Relaxed structures from a DFT study of Os on Ga's site in GaN (P63mc)

They can include metastable forms and reference structures, such as a clean host or a free molecule. Learned potentials proposed many of the starting structures, and made any amorphous part.

A periodic cell (Ga77N78Os, net moment 1 μB), relaxed in HSE06:
156
Lattice="11.1438 -2.7574 5.1846 -1.592 -8.2721 10.3692 6.3679 -5.5148 -10.3692" pbc="T T T"
N 7.96 -6.445 -8.412
Ga 6.367 -7.355 -7.774
N 9.553 -7.354 -5.822
N 12.735 -7.355 -5.824
N 6.369 -7.349 -5.823
N 4.78 -4.594 -5.838
Ga 6.376 -9.183 -5.192
Ga 9.553 -9.191 -5.183
Ga 4.777 -6.429 -5.191
Ga 7.962 -6.428 -5.192
Ga 11.144 -6.436 -5.186
N 6.384 -9.174 -3.242
N 9.552 -9.192 -3.228
N 12.735 -9.192 -3.232
N 15.919 -9.2 -3.227
N 4.776 -6.432 -3.234
N 7.966 -6.425 -3.237
N 11.145 -6.435 -3.232
N 3.185 -3.682 -3.236
N 6.368 -3.675 -3.236
Ga 7.959 -10.11 -2.59
Ga 11.144 -10.11 -2.592
Ga 14.326 -10.11 -2.593
Ga 4.776 -10.048 -2.628
Ga 9.553 -7.351 -2.595
Ga 12.737 -7.354 -2.595
Ga 15.928 -7.351 -2.618
Ga 6.376 -7.337 -2.595
Ga 4.778 -4.594 -2.595
Ga 7.962 -4.59 -2.597
N 4.776 -9.896 -0.676
N 6.397 -12.944 -0.645
N 7.958 -10.113 -0.636
N 11.145 -10.111 -0.638
N 14.327 -10.105 -0.64
N 9.554 -7.353 -0.64
N 12.738 -7.352 -0.641
N 3.167 -7.313 -0.64
N 6.388 -7.314 -0.642
N 4.783 -4.594 -0.64
N 7.967 -4.582 -0.643
N 11.145 -4.598 -0.644
N 3.195 -1.857 -0.641
Os 4.777 -11.798 -0.146
Ga 7.956 -11.96 0.005
Ga 11.143 -11.949 0.001
Ga 14.32 -11.941 -0.009
Ga 9.555 -9.193 -0.001
Ga 12.735 -9.189 -0.002
Ga 6.41 -9.134 0.021
Ga 4.779 -6.428 -0.001
Ga 7.975 -6.413 0.001
Ga 11.147 -6.436 -0.003
Ga 14.332 -6.436 -0.007
Ga 3.189 -3.686 0
Ga 6.371 -3.674 -0.001
Ga 1.592 -0.961 0.009
N 4.776 -11.934 1.92
N 14.312 -11.931 1.942
N 9.555 -3.689 1.945
N 9.551 -14.708 1.953
N 11.143 -11.95 1.956
N 7.961 -11.949 1.954
N 3.177 -9.177 1.964
N 6.374 -9.179 1.963
N 9.55 -9.194 1.954
N 12.729 -9.187 1.951
N 1.586 -6.432 1.96
N 4.776 -6.432 1.955
N 7.962 -6.434 1.955
N 11.142 -6.439 1.951
N 3.185 -3.68 1.955
N 6.371 -3.677 1.954
Ga 6.36 -12.867 2.566
Ga 9.55 -12.87 2.592
Ga 12.736 -12.867 2.594
Ga 4.776 -10.105 2.581
Ga 7.959 -10.113 2.594
Ga 11.142 -10.111 2.593
Ga 14.322 -10.096 2.591
Ga 9.551 -7.356 2.593
Ga 12.734 -7.351 2.591
Ga 3.182 -7.342 2.601
Ga 6.369 -7.344 2.601
Ga 1.592 -4.594 2.594
Ga 4.778 -4.594 2.593
Ga 7.961 -4.599 2.595
Ga 11.144 -4.604 2.593
Ga 3.185 -1.841 2.594
Ga 6.366 -1.838 2.592
N 14.3 -15.697 4.539
N 6.365 -12.865 4.532
N 9.55 -12.869 4.546
N 12.738 -12.868 4.549
N 1.594 -10.111 4.544
N 4.774 -10.109 4.541
N 7.958 -10.112 4.547
N 11.141 -10.112 4.548
N 9.548 -7.362 4.548
N 12.732 -7.347 4.546
N 1.594 -4.595 4.547
N 4.775 -4.595 4.548
N 7.951 -4.615 4.547
N 11.142 -4.618 4.545
N 6.363 -7.357 4.553
N 3.182 -7.35 4.552
Ga 12.74 -14.715 5.188
Ga 7.955 -11.95 5.179
Ga 11.139 -11.951 5.185
Ga 4.775 -11.948 5.177
Ga 14.287 -11.891 5.206
Ga 3.184 -9.191 5.183
Ga 6.365 -9.195 5.184
Ga 9.548 -9.197 5.188
Ga 12.721 -9.175 5.189
Ga 1.592 -6.432 5.188
Ga 4.775 -6.432 5.188
Ga 7.956 -6.445 5.189
Ga 11.138 -6.445 5.188
Ga 6.37 -3.68 5.183
Ga 9.553 -3.714 5.194
N 12.734 -14.705 7.137
N 7.961 -11.945 7.136
N 11.144 -11.947 7.141
N 3.183 -9.192 7.138
N 6.369 -9.193 7.141
N 9.551 -9.192 7.144
N 1.593 -6.434 7.142
N 4.775 -6.434 7.141
N 7.96 -6.438 7.145
N 11.141 -6.438 7.144
Ga 9.551 -12.869 7.772
Ga 12.736 -12.869 7.777
Ga 1.594 -10.118 7.775
Ga 4.775 -10.111 7.776
Ga 7.961 -10.109 7.782
Ga 11.141 -10.11 7.785
Ga 0.016 -7.378 7.775
Ga 3.186 -7.354 7.778
Ga 6.366 -7.355 7.777
Ga 9.551 -7.356 7.785
N 4.779 -10.108 9.73
N 7.968 -10.103 9.743
N 11.14 -10.108 9.745
N 3.186 -7.355 9.731
N 6.366 -7.353 9.73
N 9.553 -7.351 9.745
Ga 11.144 -11.956 10.364
Ga 7.966 -11.947 10.364
Ga 3.183 -9.195 10.367
Ga 6.367 -9.189 10.37
Ga 9.554 -9.186 10.391
N 11.143 -11.965 12.314
N 6.367 -9.19 12.324
N 9.553 -9.177 12.382
Ga 7.945 -10.132 12.959

A periodic cell (Ga77N78Os, charge +2, net moment 1 μB), relaxed in HSE06:
156
Lattice="11.1438 -2.7574 5.1846 -1.592 -8.2721 10.3692 6.3679 -5.5148 -10.3692" pbc="T T T"
N 7.96 -6.439 -8.409
Ga 6.366 -7.362 -7.763
N 6.369 -7.351 -5.819
N 9.555 -7.352 -5.822
N 12.744 -7.355 -5.827
N 4.782 -4.592 -5.839
Ga 6.376 -9.189 -5.195
Ga 4.776 -6.433 -5.187
Ga 7.962 -6.434 -5.186
Ga 11.14 -6.433 -5.182
N 6.374 -9.186 -3.227
N 9.553 -9.19 -3.231
N 12.737 -9.19 -3.231
N 15.92 -9.195 -3.227
N 4.775 -6.432 -3.234
N 7.961 -6.43 -3.236
N 11.145 -6.434 -3.232
N 3.185 -3.68 -3.234
N 6.368 -3.677 -3.236
Ga 4.776 -10.084 -2.68
Ga 7.97 -10.105 -2.602
Ga 11.145 -10.111 -2.594
Ga 14.317 -10.116 -2.587
Ga 9.552 -7.35 -2.596
Ga 12.724 -7.358 -2.586
Ga 15.888 -7.37 -2.593
Ga 6.37 -7.339 -2.603
Ga 4.777 -4.594 -2.595
Ga 7.96 -4.593 -2.595
N 6.354 -12.885 -0.623
N 4.754 -10.114 -0.621
N 7.959 -10.112 -0.642
N 11.144 -10.112 -0.64
N 14.328 -10.107 -0.637
N 6.364 -7.35 -0.646
N 9.55 -7.352 -0.641
N 12.736 -7.353 -0.637
N 3.185 -7.349 -0.64
N 4.779 -4.597 -0.642
N 7.958 -4.595 -0.641
N 11.143 -4.597 -0.639
N 3.188 -1.84 -0.643
Os 4.826 -11.92 -0.1
Ga 8.035 -11.918 0.022
Ga 11.154 -11.946 -0.002
Ga 14.322 -11.943 -0.011
Ga 9.57 -9.181 0
Ga 12.735 -9.19 0.001
Ga 6.433 -9.141 0.022
Ga 4.775 -6.426 0.004
Ga 7.967 -6.425 -0.002
Ga 11.144 -6.435 -0.001
Ga 14.327 -6.437 -0.001
Ga 3.19 -3.688 0
Ga 6.368 -3.677 -0.002
Ga 9.551 -3.683 -0.01
Ga 1.597 -1.007 0.031
N 4.769 -11.952 1.86
N 9.551 -14.706 1.954
N 7.965 -11.946 1.951
N 11.142 -11.948 1.952
N 14.321 -11.944 1.958
N 3.179 -9.19 1.961
N 6.373 -9.188 1.951
N 9.551 -9.192 1.951
N 12.733 -9.191 1.954
N 1.591 -6.434 1.956
N 4.776 -6.435 1.954
N 7.96 -6.435 1.951
N 11.143 -6.435 1.954
N 3.184 -3.677 1.952
N 6.368 -3.677 1.952
N 9.552 -3.682 1.954
Ga 6.408 -12.885 2.598
Ga 9.564 -12.874 2.599
Ga 12.728 -12.865 2.588
Ga 4.781 -10.066 2.598
Ga 7.971 -10.104 2.605
Ga 11.144 -10.107 2.593
Ga 14.325 -10.097 2.586
Ga 9.552 -7.353 2.592
Ga 12.735 -7.353 2.589
Ga 3.183 -7.338 2.6
Ga 6.37 -7.337 2.599
Ga 1.593 -4.595 2.592
Ga 4.777 -4.594 2.592
Ga 7.955 -4.599 2.586
Ga 11.141 -4.605 2.588
Ga 3.195 -1.849 2.6
Ga 6.364 -1.843 2.586
N 14.361 -15.605 4.542
N 6.361 -12.863 4.529
N 9.548 -12.869 4.546
N 12.729 -12.868 4.547
N 4.778 -10.118 4.53
N 7.96 -10.11 4.548
N 11.143 -10.109 4.547
N 3.188 -7.354 4.549
N 6.369 -7.353 4.546
N 9.549 -7.354 4.546
N 12.736 -7.35 4.545
N 1.596 -4.594 4.548
N 4.779 -4.594 4.545
N 7.962 -4.588 4.543
N 11.139 -4.598 4.548
N 1.593 -10.112 4.551
Ga 12.687 -14.683 5.21
Ga 4.774 -11.95 5.188
Ga 7.958 -11.946 5.187
Ga 11.125 -11.939 5.19
Ga 14.254 -11.901 5.216
Ga 3.183 -9.192 5.183
Ga 6.371 -9.191 5.187
Ga 9.551 -9.19 5.19
Ga 12.727 -9.182 5.187
Ga 11.14 -6.452 5.188
Ga 1.601 -6.431 5.173
Ga 4.779 -6.431 5.186
Ga 7.959 -6.439 5.187
Ga 3.189 -3.676 5.185
Ga 6.364 -3.679 5.188
Ga 9.546 -3.729 5.21
N 12.732 -14.703 7.141
N 7.958 -11.949 7.137
N 11.143 -11.948 7.142
N 3.186 -9.194 7.135
N 6.366 -9.193 7.137
N 9.551 -9.191 7.145
N 1.6 -6.432 7.141
N 4.778 -6.433 7.138
N 7.961 -6.434 7.14
N 11.143 -6.434 7.141
Ga 0.023 -7.367 7.689
Ga 9.548 -12.869 7.775
Ga 12.725 -12.865 7.791
Ga 1.602 -10.12 7.769
Ga 4.778 -10.113 7.775
Ga 7.958 -10.111 7.775
Ga 11.143 -10.109 7.779
Ga 3.197 -7.359 7.767
Ga 6.368 -7.355 7.772
Ga 9.551 -7.354 7.778
N 4.774 -10.111 9.729
N 7.959 -10.111 9.737
N 11.146 -10.112 9.742
N 3.184 -7.36 9.725
N 6.368 -7.353 9.729
N 9.553 -7.351 9.742
Ga 9.551 -9.192 10.347
Ga 11.142 -11.958 10.359
Ga 3.19 -9.198 10.372
Ga 6.363 -9.19 10.358
N 11.144 -11.958 12.327
N 6.363 -9.188 12.322
N 9.555 -9.19 12.346
Ga 7.941 -10.121 12.901

A periodic cell (Ga77N78Os, charge +3, net moment 2 μB), relaxed in HSE06:
156
Lattice="11.1438 -2.7574 5.1846 -1.592 -8.2721 10.3692 6.3679 -5.5148 -10.3692" pbc="T T T"
N 7.959 -6.439 -8.416
Ga 6.368 -7.368 -7.758
N 6.37 -7.351 -5.819
N 9.552 -7.352 -5.824
N 12.741 -7.357 -5.828
N 4.784 -4.592 -5.838
Ga 6.377 -9.19 -5.197
Ga 4.777 -6.439 -5.181
Ga 7.961 -6.439 -5.179
Ga 11.132 -6.433 -5.181
N 6.373 -9.189 -3.225
N 9.553 -9.189 -3.232
N 12.737 -9.19 -3.23
N 15.921 -9.197 -3.23
N 4.776 -6.432 -3.234
N 7.96 -6.431 -3.233
N 11.143 -6.433 -3.233
N 3.186 -3.679 -3.233
N 6.367 -3.677 -3.237
Ga 4.776 -10.093 -2.707
Ga 7.973 -10.103 -2.603
Ga 11.143 -10.111 -2.594
Ga 14.308 -10.125 -2.584
Ga 9.551 -7.351 -2.595
Ga 12.712 -7.361 -2.582
Ga 15.842 -7.398 -2.567
Ga 6.369 -7.34 -2.602
Ga 4.778 -4.594 -2.594
Ga 7.958 -4.594 -2.594
N 6.312 -12.834 -0.615
N 4.775 -10.177 -0.616
N 7.964 -10.108 -0.642
N 11.145 -10.111 -0.64
N 14.329 -10.107 -0.637
N 3.192 -7.356 -0.643
N 6.361 -7.357 -0.645
N 9.55 -7.35 -0.641
N 12.738 -7.353 -0.637
N 4.779 -4.597 -0.642
N 7.955 -4.596 -0.64
N 11.143 -4.598 -0.637
N 3.185 -1.831 -0.644
Os 4.775 -11.95 -0.045
Ga 8.048 -11.902 0.03
Ga 11.153 -11.943 -0.003
Ga 14.321 -11.944 -0.015
Ga 9.577 -9.176 0.001
Ga 12.736 -9.19 0.002
Ga 6.453 -9.138 0.03
Ga 4.778 -6.425 0.005
Ga 7.968 -6.425 -0.002
Ga 11.144 -6.435 -0.001
Ga 14.322 -6.433 0.005
Ga 3.191 -3.689 -0.001
Ga 6.367 -3.677 -0.002
Ga 9.549 -3.687 -0.017
Ga 1.597 -1.019 0.03
N 4.775 -11.949 1.833
N 3.184 -3.678 1.95
N 9.55 -14.705 1.955
N 7.963 -11.944 1.954
N 11.142 -11.946 1.951
N 14.323 -11.946 1.959
N 3.179 -9.19 1.954
N 6.373 -9.19 1.954
N 9.55 -9.192 1.952
N 12.735 -9.192 1.954
N 1.591 -6.434 1.953
N 4.776 -6.436 1.953
N 7.961 -6.435 1.951
N 11.144 -6.436 1.953
N 6.367 -3.677 1.953
N 9.552 -3.682 1.959
Ga 6.445 -12.912 2.617
Ga 9.571 -12.875 2.601
Ga 12.727 -12.861 2.582
Ga 7.975 -10.101 2.614
Ga 11.145 -10.105 2.593
Ga 14.326 -10.096 2.583
Ga 4.777 -10.021 2.617
Ga 9.553 -7.353 2.592
Ga 12.737 -7.354 2.588
Ga 3.181 -7.329 2.601
Ga 6.372 -7.331 2.601
Ga 1.594 -4.595 2.591
Ga 4.776 -4.595 2.592
Ga 7.95 -4.6 2.583
Ga 11.143 -4.61 2.582
Ga 3.201 -1.855 2.6
Ga 6.361 -1.847 2.584
N 6.362 -12.864 4.531
N 9.548 -12.868 4.546
N 12.731 -12.864 4.543
N 4.777 -10.118 4.531
N 11.144 -10.106 4.547
N 3.188 -7.355 4.547
N 6.367 -7.354 4.546
N 9.55 -7.352 4.546
N 12.741 -7.352 4.543
N 1.596 -4.594 4.547
N 4.779 -4.594 4.545
N 7.959 -4.588 4.542
N 11.144 -4.599 4.544
N 14.382 -15.592 4.569
N 1.594 -10.112 4.551
N 7.96 -10.11 4.552
Ga 12.646 -14.66 5.216
Ga 4.776 -11.948 5.191
Ga 7.961 -11.943 5.193
Ga 11.119 -11.931 5.19
Ga 14.244 -11.894 5.215
Ga 3.18 -9.189 5.189
Ga 6.374 -9.189 5.192
Ga 9.552 -9.189 5.192
Ga 12.729 -9.183 5.185
Ga 11.144 -6.462 5.187
Ga 1.601 -6.43 5.17
Ga 4.778 -6.431 5.187
Ga 7.956 -6.446 5.187
Ga 9.547 -3.776 5.215
Ga 3.188 -3.677 5.184
Ga 6.359 -3.681 5.191
N 12.731 -14.702 7.139
N 7.957 -11.95 7.139
N 11.144 -11.95 7.14
N 3.186 -9.193 7.136
N 6.365 -9.193 7.139
N 9.551 -9.192 7.147
N 1.597 -6.431 7.144
N 4.776 -6.433 7.139
N 7.96 -6.435 7.139
N 11.144 -6.432 7.139
Ga 0.015 -7.361 7.662
Ga 9.547 -12.868 7.776
Ga 12.722 -12.86 7.797
Ga 1.603 -10.118 7.767
Ga 4.777 -10.113 7.776
Ga 7.956 -10.112 7.773
Ga 11.144 -10.109 7.776
Ga 3.196 -7.358 7.767
Ga 6.365 -7.355 7.772
Ga 9.55 -7.354 7.776
N 4.771 -10.11 9.73
N 7.955 -10.113 9.738
N 11.149 -10.113 9.739
N 3.176 -7.358 9.726
N 6.365 -7.353 9.73
N 9.552 -7.348 9.739
Ga 9.551 -9.192 10.325
Ga 11.141 -11.957 10.357
Ga 3.19 -9.196 10.373
Ga 6.358 -9.189 10.352
N 11.144 -11.955 12.33
N 6.363 -9.188 12.328
N 9.552 -9.192 12.324
Ga 7.945 -10.119 12.846

A periodic cell (Ga77N78Os, charge +2, net moment 1 μB), relaxed in HSE06:
156
Lattice="11.1438 -2.7574 5.1846 -1.592 -8.2721 10.3692 6.3679 -5.5148 -10.3692" pbc="T T T"
N 7.96 -6.439 -8.42
Ga 6.368 -7.364 -7.768
N 6.369 -7.351 -5.825
N 9.55 -7.351 -5.825
N 12.733 -7.354 -5.826
N 4.784 -4.592 -5.841
Ga 6.375 -9.19 -5.194
Ga 4.777 -6.435 -5.187
Ga 7.959 -6.434 -5.186
Ga 11.131 -6.431 -5.181
N 6.373 -9.189 -3.232
N 9.553 -9.189 -3.232
N 12.736 -9.189 -3.231
N 15.919 -9.197 -3.235
N 4.776 -6.433 -3.237
N 7.96 -6.431 -3.236
N 11.143 -6.433 -3.232
N 3.187 -3.68 -3.236
N 6.368 -3.677 -3.237
Ga 4.776 -10.089 -2.653
Ga 7.968 -10.103 -2.598
Ga 11.143 -10.11 -2.593
Ga 14.314 -10.118 -2.587
Ga 9.551 -7.35 -2.595
Ga 12.721 -7.358 -2.583
Ga 15.885 -7.378 -2.588
Ga 6.369 -7.345 -2.602
Ga 4.779 -4.596 -2.596
Ga 7.958 -4.595 -2.595
N 6.378 -12.847 -0.623
N 4.775 -10.153 -0.643
N 7.962 -10.104 -0.639
N 11.144 -10.11 -0.639
N 14.329 -10.107 -0.639
N 3.191 -7.358 -0.644
N 6.362 -7.36 -0.646
N 12.737 -7.353 -0.637
N 9.551 -7.349 -0.642
N 4.779 -4.598 -0.643
N 7.956 -4.598 -0.641
N 11.144 -4.597 -0.638
N 3.191 -1.837 -0.646
Os 4.776 -12.011 -0.103
Ga 8.038 -11.907 0.031
Ga 11.155 -11.944 -0.002
Ga 14.325 -11.945 -0.01
Ga 6.412 -9.161 0.023
Ga 9.567 -9.178 0.001
Ga 12.736 -9.19 0.001
Ga 4.778 -6.43 0.001
Ga 7.963 -6.432 -0.003
Ga 11.144 -6.435 -0.002
Ga 14.327 -6.435 -0.002
Ga 3.192 -3.688 -0.002
Ga 6.367 -3.677 -0.003
Ga 9.549 -3.686 -0.015
Ga 1.605 -1.001 0.021
N 4.776 -11.941 1.858
N 3.184 -3.677 1.949
N 9.55 -14.704 1.954
N 7.964 -11.944 1.96
N 11.143 -11.947 1.953
N 14.323 -11.946 1.953
N 3.18 -9.189 1.956
N 6.372 -9.19 1.955
N 9.551 -9.191 1.952
N 12.735 -9.192 1.953
N 1.592 -6.434 1.953
N 4.776 -6.435 1.952
N 7.959 -6.436 1.95
N 11.144 -6.435 1.953
N 6.366 -3.676 1.952
N 9.55 -3.685 1.955
Ga 6.403 -12.892 2.597
Ga 9.564 -12.871 2.601
Ga 12.731 -12.86 2.588
Ga 4.777 -10.074 2.59
Ga 7.969 -10.102 2.608
Ga 11.144 -10.106 2.592
Ga 14.327 -10.101 2.584
Ga 9.552 -7.353 2.591
Ga 12.738 -7.354 2.587
Ga 3.184 -7.34 2.596
Ga 6.368 -7.342 2.597
Ga 1.594 -4.596 2.59
Ga 4.775 -4.596 2.591
Ga 7.949 -4.603 2.582
Ga 11.144 -4.606 2.582
Ga 3.195 -1.848 2.597
Ga 6.359 -1.843 2.587
N 6.362 -12.863 4.529
N 9.551 -12.867 4.549
N 12.733 -12.86 4.547
N 4.777 -10.116 4.529
N 11.144 -10.105 4.546
N 3.188 -7.354 4.546
N 6.366 -7.353 4.546
N 9.55 -7.35 4.545
N 12.74 -7.352 4.543
N 1.595 -4.594 4.544
N 4.776 -4.594 4.544
N 7.954 -4.593 4.54
N 11.144 -4.592 4.542
N 14.316 -15.603 4.56
N 1.595 -10.111 4.55
N 7.961 -10.108 4.551
Ga 12.657 -14.664 5.216
Ga 4.776 -11.946 5.187
Ga 7.959 -11.944 5.187
Ga 11.129 -11.933 5.19
Ga 14.285 -11.917 5.209
Ga 3.186 -9.19 5.182
Ga 6.368 -9.191 5.186
Ga 9.552 -9.188 5.19
Ga 12.734 -9.188 5.184
Ga 11.145 -6.454 5.184
Ga 1.601 -6.43 5.172
Ga 4.777 -6.431 5.185
Ga 7.955 -6.445 5.186
Ga 9.539 -3.757 5.206
Ga 3.186 -3.676 5.184
Ga 6.358 -3.678 5.189
N 12.732 -14.702 7.145
N 7.957 -11.949 7.137
N 11.144 -11.948 7.142
N 3.187 -9.192 7.135
N 6.366 -9.192 7.137
N 9.552 -9.191 7.145
N 1.6 -6.43 7.141
N 4.778 -6.432 7.138
N 7.961 -6.434 7.138
N 11.144 -6.433 7.137
Ga 0.024 -7.365 7.687
Ga 9.549 -12.868 7.775
Ga 12.728 -12.86 7.791
Ga 1.604 -10.119 7.765
Ga 4.778 -10.112 7.774
Ga 7.958 -10.111 7.774
Ga 11.144 -10.108 7.778
Ga 3.197 -7.356 7.769
Ga 6.367 -7.354 7.772
Ga 9.551 -7.354 7.777
N 4.774 -10.111 9.729
N 7.958 -10.112 9.739
N 11.147 -10.11 9.741
N 3.186 -7.355 9.728
N 6.368 -7.352 9.729
N 9.553 -7.351 9.738
Ga 9.551 -9.191 10.346
Ga 11.143 -11.956 10.357
Ga 3.191 -9.193 10.372
Ga 6.361 -9.188 10.355
N 11.146 -11.957 12.326
N 6.36 -9.187 12.325
N 9.552 -9.195 12.345
Ga 7.937 -10.123 12.872

A periodic cell (Ga77N78Os, charge +1), relaxed in HSE06:
156
Lattice="11.1438 -2.7574 5.1846 -1.592 -8.2721 10.3692 6.3679 -5.5148 -10.3692" pbc="T T T"
N 7.961 -6.438 -8.414
Ga 6.368 -7.357 -7.772
N 6.369 -7.351 -5.823
N 9.551 -7.353 -5.824
N 12.731 -7.356 -5.828
N 4.781 -4.594 -5.833
Ga 6.375 -9.189 -5.193
Ga 4.777 -6.433 -5.188
Ga 7.961 -6.433 -5.188
Ga 11.136 -6.434 -5.184
N 6.377 -9.186 -3.235
N 9.554 -9.191 -3.231
N 12.737 -9.191 -3.232
N 15.919 -9.196 -3.228
N 4.777 -6.434 -3.235
N 7.963 -6.431 -3.235
N 11.144 -6.434 -3.232
N 3.186 -3.68 -3.235
N 6.369 -3.677 -3.235
Ga 4.777 -10.082 -2.637
Ga 7.966 -10.108 -2.596
Ga 11.145 -10.111 -2.594
Ga 14.322 -10.114 -2.589
Ga 9.553 -7.352 -2.595
Ga 12.729 -7.356 -2.588
Ga 15.907 -7.36 -2.596
Ga 6.372 -7.345 -2.6
Ga 4.779 -4.596 -2.596
Ga 7.961 -4.594 -2.596
N 6.398 -12.884 -0.648
N 4.777 -10.08 -0.648
N 7.962 -10.111 -0.638
N 11.146 -10.111 -0.64
N 14.329 -10.108 -0.639
N 9.553 -7.352 -0.64
N 12.737 -7.353 -0.638
N 3.185 -7.346 -0.642
N 6.37 -7.348 -0.644
N 4.78 -4.597 -0.642
N 7.96 -4.595 -0.642
N 11.145 -4.597 -0.641
N 3.192 -1.842 -0.644
Os 4.777 -11.951 -0.112
Ga 8.008 -11.934 0.017
Ga 11.152 -11.947 -0.001
Ga 14.325 -11.945 -0.008
Ga 6.405 -9.159 0.017
Ga 9.562 -9.186 0
Ga 12.736 -9.19 0
Ga 4.779 -6.429 0
Ga 7.966 -6.429 -0.002
Ga 11.145 -6.435 -0.001
Ga 14.329 -6.436 -0.003
Ga 3.19 -3.684 -0.002
Ga 6.37 -3.677 -0.003
Ga 9.553 -3.682 -0.01
Ga 1.605 -0.967 0.016
N 4.777 -11.949 1.908
N 9.551 -3.686 1.949
N 9.55 -14.705 1.952
N 7.965 -11.947 1.957
N 11.144 -11.948 1.953
N 14.322 -11.943 1.95
N 3.182 -9.189 1.956
N 6.373 -9.19 1.956
N 9.552 -9.192 1.953
N 12.734 -9.19 1.953
N 1.592 -6.434 1.954
N 4.777 -6.435 1.952
N 7.96 -6.437 1.951
N 11.144 -6.435 1.954
N 3.185 -3.677 1.951
N 6.368 -3.677 1.952
Ga 6.382 -12.875 2.589
Ga 9.558 -12.87 2.596
Ga 12.733 -12.865 2.589
Ga 4.777 -10.096 2.589
Ga 7.966 -10.107 2.6
Ga 11.144 -10.109 2.592
Ga 14.326 -10.101 2.586
Ga 9.553 -7.354 2.591
Ga 12.736 -7.352 2.589
Ga 3.185 -7.346 2.595
Ga 6.369 -7.347 2.596
Ga 1.594 -4.595 2.59
Ga 4.776 -4.596 2.591
Ga 7.955 -4.601 2.586
Ga 11.145 -4.601 2.589
Ga 3.189 -1.844 2.595
Ga 6.362 -1.841 2.586
N 14.299 -15.64 4.536
N 6.366 -12.865 4.536
N 9.552 -12.868 4.548
N 12.736 -12.866 4.547
N 1.595 -10.112 4.546
N 4.778 -10.115 4.537
N 7.962 -10.11 4.549
N 11.145 -10.108 4.546
N 3.188 -7.354 4.545
N 6.368 -7.355 4.547
N 9.552 -7.353 4.546
N 12.737 -7.35 4.544
N 1.596 -4.595 4.544
N 4.776 -4.596 4.544
N 7.955 -4.6 4.543
N 11.145 -4.594 4.547
Ga 12.689 -14.691 5.202
Ga 4.777 -11.949 5.185
Ga 7.96 -11.947 5.184
Ga 11.136 -11.942 5.187
Ga 14.294 -11.915 5.201
Ga 3.186 -9.192 5.181
Ga 6.369 -9.193 5.184
Ga 9.553 -9.191 5.188
Ga 12.732 -9.185 5.185
Ga 1.599 -6.431 5.176
Ga 4.778 -6.434 5.184
Ga 7.958 -6.442 5.186
Ga 11.144 -6.442 5.185
Ga 3.186 -3.677 5.184
Ga 6.363 -3.68 5.186
Ga 9.541 -3.723 5.201
N 12.732 -14.705 7.141
N 7.96 -11.948 7.138
N 11.145 -11.948 7.14
N 3.187 -9.193 7.135
N 6.369 -9.193 7.138
N 9.553 -9.191 7.143
N 1.602 -6.431 7.134
N 4.78 -6.433 7.137
N 7.962 -6.435 7.14
N 11.144 -6.434 7.139
Ga 0.027 -7.367 7.731
Ga 9.551 -12.868 7.774
Ga 12.732 -12.865 7.783
Ga 1.6 -10.118 7.768
Ga 4.778 -10.112 7.773
Ga 7.961 -10.11 7.777
Ga 11.144 -10.109 7.779
Ga 3.194 -7.355 7.77
Ga 6.369 -7.354 7.772
Ga 9.553 -7.354 7.779
N 4.777 -10.111 9.728
N 7.962 -10.11 9.738
N 11.145 -10.11 9.74
N 3.191 -7.356 9.726
N 6.37 -7.353 9.727
N 9.554 -7.353 9.74
Ga 11.145 -11.955 10.361
Ga 3.19 -9.194 10.368
Ga 6.364 -9.189 10.359
Ga 9.553 -9.192 10.367
N 11.146 -11.959 12.319
N 6.36 -9.188 12.318
N 9.553 -9.192 12.357
Ga 7.936 -10.124 12.916
